Relaxed structures from a DFT study of gaseous Hf(MeCp)2Me; name: methylbis(methylcyclopentadienyl)hafnium

They can include metastable forms and fragments. An ion may have rearranged or come apart. Learned potentials proposed many of the starting structures.

The neutral form of Hf(MeCp)2Me (13 C, 17 H and 1 Hf atoms, doublet), relaxed in ωB97X-D3(BJ):
31
pbc="F F F"
Hf 0.095 -0.035 -0.052
C -1.593 -1.409 -1.286
C -1.061 -2.258 -0.289
C -1.814 -2.866 0.861
C 0.324 -2.436 -0.571
C 0.626 -1.716 -1.763
C -0.557 -1.057 -2.197
H -2.623 -1.053 -1.323
H -1.163 -2.998 1.738
H -2.209 -3.857 0.583
H -2.663 -2.234 1.158
H 1.011 -3.066 -0.005
H 1.595 -1.678 -2.259
H -0.668 -0.452 -3.096
C 1.781 1.58 -0.91
C 1.117 2.258 0.148
C 0.287 3.505 0.017
C 1.392 1.552 1.344
C 2.236 0.441 1.042
C 2.488 0.477 -0.356
H 1.775 1.883 -1.957
H 0.918 4.402 0.132
H -0.497 3.544 0.786
H -0.198 3.557 -0.969
H 1 1.808 2.329
H 2.667 -0.256 1.76
H 3.114 -0.223 -0.909
C -1.628 0.592 1.289
H -1.661 1.657 1.572
H -2.639 0.307 0.951
H -1.45 0.033 2.233

The cation of Hf(MeCp)2Me (13 C, 17 H and 1 Hf atoms, charge +1, singlet), relaxed in ωB97X-D3(BJ):
31
pbc="F F F"
Hf -0.051 0.016 -0.048
C 0.064 0.865 -2.336
C 0.793 1.797 -1.534
C 0.432 3.236 -1.29
C 1.924 1.114 -1.018
C 1.902 -0.228 -1.505
C 0.766 -0.371 -2.339
H -0.848 1.085 -2.895
H -0.657 3.394 -1.305
H 0.828 3.593 -0.329
H 0.863 3.865 -2.085
H 2.679 1.545 -0.361
H 2.65 -0.996 -1.301
H 0.478 -1.273 -2.88
C -1.878 -0.793 1.391
C -0.909 -1.827 1.361
C -0.13 -2.356 2.533
C -0.831 -2.294 0.012
C -1.782 -1.579 -0.768
C -2.412 -0.633 0.076
H -2.17 -0.225 2.275
H 0.865 -2.715 2.234
H -0.01 -1.591 3.313
H -0.668 -3.208 2.977
H -0.197 -3.109 -0.342
H -1.983 -1.724 -1.83
H -3.197 0.067 -0.217
C 0.712 0.996 1.794
H 1.589 0.357 2.047
H 0.062 0.979 2.682
H 1.118 2.014 1.689

The anion of Hf(MeCp)2Me (13 C, 17 H and 1 Hf atoms, charge -1, singlet), relaxed in ωB97X-D3(BJ):
31
pbc="F F F"
Hf 0.148 -0.055 -0.114
C -1.498 -1.478 -1.427
C -1.077 -2.267 -0.345
C -1.941 -2.779 0.772
C 0.344 -2.44 -0.432
C 0.766 -1.778 -1.646
C -0.376 -1.134 -2.24
H -2.513 -1.097 -1.56
H -1.47 -2.576 1.749
H -2.096 -3.87 0.691
H -2.928 -2.292 0.769
H 0.935 -3.119 0.181
H 1.77 -1.804 -2.065
H -0.413 -0.621 -3.2
C 1.611 1.706 -0.929
C 1.126 2.273 0.291
C 0.239 3.481 0.387
C 1.544 1.462 1.357
C 2.322 0.366 0.86
C 2.405 0.554 -0.566
H 1.556 2.179 -1.909
H 0.77 4.391 0.055
H -0.102 3.642 1.421
H -0.655 3.355 -0.247
H 1.237 1.6 2.397
H 2.89 -0.342 1.461
H 3.006 -0.042 -1.251
C -1.673 0.617 1.179
H -1.695 1.678 1.486
H -2.666 0.367 0.762
H -1.563 0.022 2.114
